Relaxed crystal structures

W7Mo24Ge (Fm-3m), relaxed in r2SCAN:
{"group": "Fm-3m", "cell": {"a": 12.607}, "sites": [["W", "4a", 0, 0, 0], ["W", "24d", 0, 0.25, 0.25], ["Mo", "8c", 0.25, 0.25, 0.25], ["Mo", "24e", 0.2511, 0, 0], ["Mo", "32f", 0.1246, 0.1246, 0.1246], ["Mo", "32f", 0.3737, 0.3737, 0.3737], ["Ge", "4b", 0.5, 0.5, 0.5]]}

ScW7Mo24 (Fm-3m), relaxed in r2SCAN:
{"group": "Fm-3m", "cell": {"a": 12.643}, "sites": [["Sc", "4a", 0, 0, 0], ["W", "4b", 0.5, 0.5, 0.5], ["W", "24d", 0, 0.25, 0.25], ["Mo", "8c", 0.25, 0.25, 0.25], ["Mo", "24e", 0.2503, 0, 0], ["Mo", "32f", 0.1273, 0.1273, 0.1273], ["Mo", "32f", 0.3758, 0.3758, 0.3758]]}

W7Mo24Pt (Fm-3m), relaxed in r2SCAN:
{"group": "Fm-3m", "cell": {"a": 12.618}, "sites": [["W", "4a", 0, 0, 0], ["W", "24d", 0, 0.25, 0.25], ["Mo", "8c", 0.25, 0.25, 0.25], ["Mo", "24e", 0.2539, 0, 0], ["Mo", "32f", 0.1246, 0.1246, 0.1246], ["Mo", "32f", 0.3726, 0.3726, 0.3726], ["Pt", "4b", 0.5, 0.5, 0.5]]}

W7Mo24Pt (Fm-3m), relaxed in PBEsol:
{"group": "Fm-3m", "cell": {"a": 12.54}, "sites": [["W", "4a", 0, 0, 0], ["W", "24d", 0, 0.25, 0.25], ["Mo", "8c", 0.25, 0.25, 0.25], ["Mo", "24e", 0.254, 0, 0], ["Mo", "32f", 0.1246, 0.1246, 0.1246], ["Mo", "32f", 0.3725, 0.3725, 0.3725], ["Pt", "4b", 0.5, 0.5, 0.5]]}

W7Mo24Zn (Fm-3m), relaxed in r2SCAN:
{"group": "Fm-3m", "cell": {"a": 12.606}, "sites": [["W", "4a", 0, 0, 0], ["W", "24d", 0, 0.25, 0.25], ["Mo", "8c", 0.25, 0.25, 0.25], ["Mo", "24e", 0.2527, 0, 0], ["Mo", "32f", 0.1244, 0.1244, 0.1244], ["Mo", "32f", 0.3736, 0.3736, 0.3736], ["Zn", "4b", 0.5, 0.5, 0.5]]}

W7Mo24Fe (Fm-3m), relaxed in r2SCAN:
{"group": "Fm-3m", "cell": {"a": 12.597}, "sites": [["W", "4a", 0, 0, 0], ["W", "24d", 0, 0.25, 0.25], ["Mo", "8c", 0.25, 0.25, 0.25], ["Mo", "24e", 0.2521, 0, 0], ["Mo", "32f", 0.1249, 0.1249, 0.1249], ["Mo", "32f", 0.375, 0.375, 0.375], ["Fe", "4b", 0.5, 0.5, 0.5]]}

W7Mo24Cr (Fm-3m), relaxed in r2SCAN:
{"group": "Fm-3m", "cell": {"a": 12.589}, "sites": [["W", "4a", 0, 0, 0], ["W", "24d", 0, 0.25, 0.25], ["Mo", "8c", 0.25, 0.25, 0.25], ["Mo", "24e", 0.2513, 0, 0], ["Mo", "32f", 0.1252, 0.1252, 0.1252], ["Mo", "32f", 0.3762, 0.3762, 0.3762], ["Cr", "4b", 0.5, 0.5, 0.5]]}
